Relaxed structures from a DFT study of gaseous SiMe2(nBu); name: butyldimethylsilicon

They can include metastable forms and fragments. An ion may have rearranged or come apart. Learned potentials proposed many of the starting structures.

The neutral form of SiMe2(nBu) (6 C, 15 H and 1 Si atoms, doublet), relaxed in ωB97X-D3(BJ):
22
pbc="F F F"
Si 0.574 -0.698 1.305
C 2.063 -1.225 2.326
H 2.755 -0.374 2.454
H 1.764 -1.571 3.327
H 2.617 -2.04 1.835
C -0.321 0.722 2.157
H 0.337 1.608 2.207
H -1.235 1.011 1.617
H -0.605 0.452 3.185
C -2.177 0.38 -2.422
C -1.129 -0.325 -1.563
C 0.086 0.552 -1.257
C 1.152 -0.152 -0.409
H -1.753 0.69 -3.392
H -2.555 1.287 -1.922
H -3.039 -0.274 -2.627
H -0.79 -1.248 -2.066
H -1.588 -0.656 -0.613
H 0.529 0.895 -2.21
H -0.253 1.468 -0.739
H 2.013 0.524 -0.246
H 1.554 -1.028 -0.948

The cation of SiMe2(nBu) (6 C, 15 H and 1 Si atoms, charge +1, singlet), relaxed in ωB97X-D3(BJ):
22
pbc="F F F"
Si 0.326 -0.431 -0.901
C 1.19 -1.931 -0.298
H 1.691 -1.775 0.667
H 0.507 -2.793 -0.227
H 1.962 -2.193 -1.045
C -0.674 -0.592 -2.431
H 0.027 -0.572 -3.286
H -1.217 -1.548 -2.475
H -1.378 0.243 -2.562
C -1.274 -0.199 1.221
C -0.757 1.181 1.613
C 0.697 1.408 1.191
C 0.881 1.226 -0.33
H -2.308 -0.381 1.552
H -0.655 -1.02 1.611
H -1.424 -0.321 0.104
H -0.844 1.283 2.706
H -1.406 1.958 1.176
H 1.355 0.706 1.733
H 1.023 2.419 1.478
H 0.332 2.002 -0.89
H 1.947 1.33 -0.606

The anion of SiMe2(nBu) (6 C, 15 H and 1 Si atoms, charge -1, singlet), relaxed in ωB97X-D3(BJ):
22
pbc="F F F"
Si 0.891 1.308 -0.716
C 2.728 1.782 -0.278
H 3.439 1.31 -0.98
H 2.877 2.875 -0.35
H 3.005 1.47 0.75
C 0.076 2.121 0.859
H 0.542 1.759 1.799
H -1.009 1.926 0.923
H 0.204 3.218 0.82
C -2.687 -1.913 -0.322
C -1.524 -0.987 0.035
C -0.179 -1.454 -0.525
C 0.993 -0.552 -0.123
H -2.802 -1.995 -1.416
H -2.523 -2.933 0.07
H -3.645 -1.548 0.088
H -1.446 -0.889 1.134
H -1.724 0.028 -0.348
H -0.012 -2.507 -0.209
H -0.254 -1.47 -1.629
H 1.129 -0.586 0.979
H 1.923 -0.963 -0.56

The neutral form of SiMe(nBu) (5 C, 12 H and 1 Si atoms, singlet), relaxed in ωB97X-D3(BJ):
18
pbc="F F F"
Si 1.397 1.1 -0.086
C 0.7 2.149 -1.509
H -0.354 1.919 -1.739
H 0.812 3.234 -1.359
H 1.279 1.872 -2.412
C -1.111 0.239 1.426
C -1.01 -1.19 0.895
C 0.393 -1.566 0.403
C 0.893 -0.63 -0.706
H -0.95 0.99 0.627
H -2.112 0.455 1.83
H -0.378 0.427 2.227
H -1.317 -1.892 1.689
H -1.731 -1.324 0.07
H 1.095 -1.535 1.257
H 0.379 -2.612 0.052
H 0.176 -0.606 -1.545
H 1.841 -1.033 -1.119

The cation of SiMe(nBu) (5 C, 12 H and 1 Si atoms, charge +1, doublet), relaxed in ωB97X-D3(BJ):
18
pbc="F F F"
Si 0.994 1.136 0.124
C 1.012 1.511 -1.68
H 2.055 1.739 -1.961
H 0.674 0.64 -2.265
H 0.399 2.391 -1.926
C -1.449 0.534 0.333
C -1.215 -0.866 0.885
C 0.091 -1.476 0.371
C 1.3 -0.587 0.726
H -2.383 0.998 0.686
H -1.445 0.585 -0.766
H -0.737 1.328 0.769
H -2.067 -1.496 0.586
H -1.22 -0.836 1.987
H 0.242 -2.476 0.804
H 0.034 -1.614 -0.722
H 2.228 -0.935 0.238
H 1.486 -0.576 1.811

The anion of SiMe(nBu) (5 C, 12 H and 1 Si atoms, charge -1, doublet), relaxed in ωB97X-D3(BJ):
18
pbc="F F F"
Si -1.671 -1.298 -0.485
C -0.668 -2.569 0.62
H -0.122 -2.078 1.449
H 0.08 -3.128 0.022
H -1.35 -3.31 1.074
C -0.269 2.348 0.128
C 0.414 1.118 0.727
C 0.962 0.147 -0.326
C -0.1 -0.422 -1.283
H -0.577 3.061 0.912
H 0.403 2.88 -0.57
H -1.174 2.052 -0.426
H -0.32 0.579 1.351
H 1.237 1.439 1.394
H 1.771 0.662 -0.888
H 1.451 -0.691 0.203
H -0.459 0.375 -1.961
H 0.391 -1.167 -1.941
